Relaxed structures: Fm-3m Au(111) on I41/a CaMoO4(112)

14 cells of Au(111) on 2 of CaMoO4(112), with [2-31] along [1-10]; the film is strained by +1.3% and −4.2% in the plane and +2.0% along its normal. The learned potential PET-MAD placed the film on the substrate, for up to three pairs of terminations. DFT then relaxed up to 6 Å on each side of the interface, with the rest of the substrate held and the rest of the film rigid, and the same atoms of each slab alone.

The interface (Au70Ca24Mo24O96), relaxed in r2SCAN+rVV10:
214
Lattice="0 7.3669 0 -13.4933 0 0 0 0 44.8" pbc="T T F"
O -13.208 5.673 7.191
O -6.462 5.673 7.191
O -9.514 5.946 8.069
O -2.767 5.946 8.069
O -11.681 0.419 8.28
O -4.934 0.419 8.28
O -9.079 1.514 8.476
O -2.332 1.514 8.476
Mo -10.065 0.049 8.855
Mo -3.318 0.049 8.855
Mo -13.4 5.457 8.856
Mo -6.654 5.457 8.856
Ca -6.769 1.691 9.048
Ca -0.022 1.691 9.048
Ca -9.912 3.761 9.008
Ca -3.165 3.761 9.008
O -7.611 3.93 9.035
O -0.865 3.93 9.035
O -11.8 5.052 9.559
O -5.053 5.052 9.559
O -7.346 6.93 9.657
O -0.6 6.93 9.657
O -11.406 2.25 10.235
O -4.66 2.25 10.235
O -10.065 7.096 10.627
O -3.319 7.096 10.627
O -7.446 2.196 11.207
O -0.699 2.196 11.207
O -9.613 4.05 11.301
O -2.866 4.05 11.301
O -7.034 5.115 11.734
O -0.288 5.115 11.734
Mo -11.406 1.847 11.971
Mo -4.66 1.847 11.971
Mo -8.026 3.674 12.007
Mo -1.28 3.674 12.007
Ca -11.41 5.545 11.951
Ca -4.663 5.545 11.951
Ca -8.062 7.329 11.969
Ca -1.315 7.329 11.969
O -12.405 0.394 12.199
O -5.658 0.394 12.199
O -9.81 1.529 12.682
O -3.064 1.529 12.682
O -12.046 3.289 12.789
O -5.299 3.289 12.789
O -9.391 5.852 13.332
O -2.644 5.852 13.332
O -8.059 3.356 13.745
O -1.313 3.356 13.745
O -12.147 5.91 14.279
O -5.401 5.91 14.279
O -7.64 0.327 14.389
O -0.893 0.327 14.389
O -11.79 1.457 14.828
O -5.044 1.457 14.828
Mo -12.78 0 15.082
Mo -6.033 0 15.082
Ca -9.406 1.842 15.082
Ca -2.66 1.842 15.082
Ca -12.78 3.683 15.082
Ca -6.033 3.683 15.082
Mo -9.406 5.525 15.082
Mo -2.66 5.525 15.082
O -10.396 4.068 15.336
O -3.649 4.068 15.336
O -7.8 5.198 15.774
O -1.053 5.198 15.774
O -10.039 6.983 15.884
O -3.292 6.983 15.884
O -7.38 2.169 16.419
O -0.633 2.169 16.419
O -12.795 7.04 16.831
O -6.048 7.04 16.831
O -10.136 2.226 17.365
O -3.39 2.226 17.365
O -12.375 4.011 17.475
O -5.629 4.011 17.475
O -9.779 5.141 17.914
O -3.033 5.141 17.914
Ca -10.769 0 18.168
Ca -4.022 0 18.168
Mo -7.395 1.842 18.168
Mo -0.649 1.842 18.168
Mo -10.769 3.683 18.168
Mo -4.022 3.683 18.168
Ca -7.395 5.525 18.168
Ca -0.649 5.525 18.168
O -8.385 0.384 18.422
O -1.638 0.384 18.422
O -12.535 1.515 18.86
O -5.789 1.515 18.86
O -8.028 3.299 18.971
O -1.281 3.299 18.971
O -12.116 5.852 19.505
O -5.369 5.852 19.505
O -10.784 3.356 19.917
O -4.037 3.356 19.917
O -8.117 5.922 20.463
O -1.367 5.926 20.462
O -10.362 0.299 20.563
O -3.615 0.295 20.552
O -7.774 1.447 21.011
O -1.02 1.45 21.009
Ca -12.109 1.857 21.245
Ca -5.365 1.853 21.233
Ca -2.021 3.687 21.248
Mo -2.015 0.003 21.275
Ca -8.765 3.682 21.262
Mo -12.131 5.552 21.254
Mo -5.388 5.554 21.254
Mo -8.762 7.363 21.281
O -13.12 4.099 21.546
O -6.378 4.102 21.555
O -3.795 5.197 21.949
O -10.537 5.193 21.951
O -12.735 7.024 22.041
O -5.993 7.023 22.041
O -3.33 2.117 22.525
O -10.075 2.119 22.565
O -8.751 6.986 23.023
O -2.004 6.994 23.017
O -12.813 2.237 23.494
O -6.079 2.219 23.459
O -8.345 4.152 23.622
O -1.605 4.177 23.58
O -12.503 5.262 24.09
O -5.76 5.271 24.106
Mo -6.706 3.739 24.199
Mo -13.48 3.755 24.202
Ca -13.398 0.131 24.281
Ca -6.639 0.128 24.296
Mo -10.091 1.792 24.328
Mo -3.338 1.812 24.293
Ca -10.202 5.474 24.328
Ca -3.458 5.489 24.317
O -11.083 0.336 24.693
O -4.314 0.349 24.676
O -8.485 1.457 24.947
O -1.717 1.521 24.889
O -10.686 3.253 25.121
O -3.957 3.276 25.053
O -6.854 3.442 25.88
O -0.178 3.545 25.893
Au -9.598 5.812 27.721
Au -3.807 6.836 27.694
Au -0.916 7.328 27.733
Au -11.501 0.527 27.775
Au -8.618 1.042 27.828
Au -6.688 6.345 27.769
Au -5.689 1.56 27.892
Au -2.837 2.086 27.884
Au -10.555 3.171 27.862
Au -4.739 4.226 27.889
Au -1.926 4.76 27.867
Au -12.455 5.301 27.892
Au -13.435 2.559 27.995
Au -7.73 3.726 28.001
Au -2.478 0.43 30.262
Au -13.079 0.951 30.283
Au -10.19 1.491 30.255
Au -7.296 2.004 30.28
Au -4.414 2.545 30.291
Au -1.533 3.076 30.294
Au -12.112 3.61 30.291
Au -9.238 4.129 30.304
Au -6.328 4.662 30.287
Au -3.445 5.188 30.308
Au -0.558 5.701 30.283
Au -11.132 6.238 30.292
Au -8.261 6.747 30.269
Au -5.357 7.272 30.282
Au -6.944 0.362 32.677
Au -4.053 0.888 32.677
Au -1.162 1.415 32.677
Au -11.763 1.941 32.677
Au -8.872 2.467 32.677
Au -5.981 2.993 32.677
Au -3.089 3.519 32.677
Au -0.198 4.046 32.677
Au -10.8 4.572 32.677
Au -7.908 5.098 32.677
Au -5.017 5.624 32.677
Au -2.125 6.151 32.677
Au -12.727 6.677 32.677
Au -9.836 7.203 32.677
Au -11.439 0.366 35.101
Au -8.547 0.892 35.101
Au -5.656 1.418 35.101
Au -2.764 1.944 35.101
Au -13.366 2.47 35.101
Au -10.475 2.997 35.101
Au -7.583 3.523 35.101
Au -4.692 4.049 35.101
Au -1.801 4.575 35.101
Au -12.402 5.101 35.101
Au -9.511 5.628 35.101
Au -6.62 6.154 35.101
Au -3.728 6.68 35.101
Au -0.837 7.206 35.101
Au -2.439 0.357 37.588
Au -13.041 0.883 37.588
Au -10.149 1.41 37.588
Au -7.258 1.936 37.588
Au -4.366 2.462 37.588
Au -1.475 2.988 37.588
Au -12.077 3.514 37.588
Au -9.185 4.041 37.588
Au -6.294 4.567 37.588
Au -3.402 5.093 37.588
Au -0.511 5.619 37.588
Au -11.113 6.146 37.588
Au -8.222 6.672 37.588
Au -5.33 7.198 37.588

The strained slab of Fm-3m Au(111) alone (Au70), relaxed in r2SCAN+rVV10:
70
Lattice="0 7.3669 0 -13.4933 0 0 0 0 23.04" pbc="T T F"
Au -0.91 0.041 6.689
Au -11.512 0.567 6.689
Au -8.62 1.093 6.689
Au -5.729 1.62 6.689
Au -2.837 2.146 6.689
Au -13.439 2.672 6.689
Au -10.548 3.198 6.689
Au -7.657 3.724 6.689
Au -4.765 4.251 6.689
Au -1.874 4.777 6.689
Au -12.476 5.303 6.689
Au -9.584 5.829 6.689
Au -6.693 6.355 6.689
Au -3.801 6.882 6.689
Au -2.489 0.51 9.131
Au -13.091 1.036 9.131
Au -10.2 1.562 9.131
Au -7.308 2.088 9.131
Au -4.417 2.615 9.131
Au -1.525 3.141 9.131
Au -12.127 3.667 9.131
Au -9.236 4.193 9.131
Au -6.345 4.719 9.131
Au -3.453 5.246 9.131
Au -0.561 5.772 9.131
Au -11.163 6.298 9.131
Au -8.272 6.824 9.131
Au -5.381 7.35 9.131
Au -6.965 0.482 11.521
Au -4.074 1.008 11.521
Au -1.183 1.534 11.521
Au -11.784 2.06 11.521
Au -8.893 2.587 11.521
Au -6.002 3.113 11.521
Au -3.11 3.639 11.521
Au -0.219 4.165 11.521
Au -10.821 4.691 11.521
Au -7.929 5.218 11.521
Au -5.038 5.744 11.521
Au -2.146 6.27 11.521
Au -12.748 6.796 11.521
Au -9.857 7.323 11.521
Au -11.46 0.485 13.945
Au -8.568 1.011 13.945
Au -5.677 1.538 13.945
Au -2.785 2.064 13.945
Au -13.387 2.59 13.945
Au -10.496 3.116 13.945
Au -7.604 3.642 13.945
Au -4.713 4.169 13.945
Au -1.822 4.695 13.945
Au -12.424 5.221 13.945
Au -9.532 5.747 13.945
Au -6.641 6.273 13.945
Au -3.749 6.8 13.945
Au -0.858 7.326 13.945
Au -2.46 0.477 16.433
Au -13.062 1.003 16.433
Au -10.17 1.529 16.433
Au -7.279 2.056 16.433
Au -4.387 2.582 16.433
Au -1.496 3.108 16.433
Au -12.098 3.634 16.433
Au -9.206 4.16 16.433
Au -6.315 4.687 16.433
Au -3.424 5.213 16.433
Au -0.532 5.739 16.433
Au -11.134 6.265 16.433
Au -8.242 6.791 16.433
Au -5.351 7.318 16.433
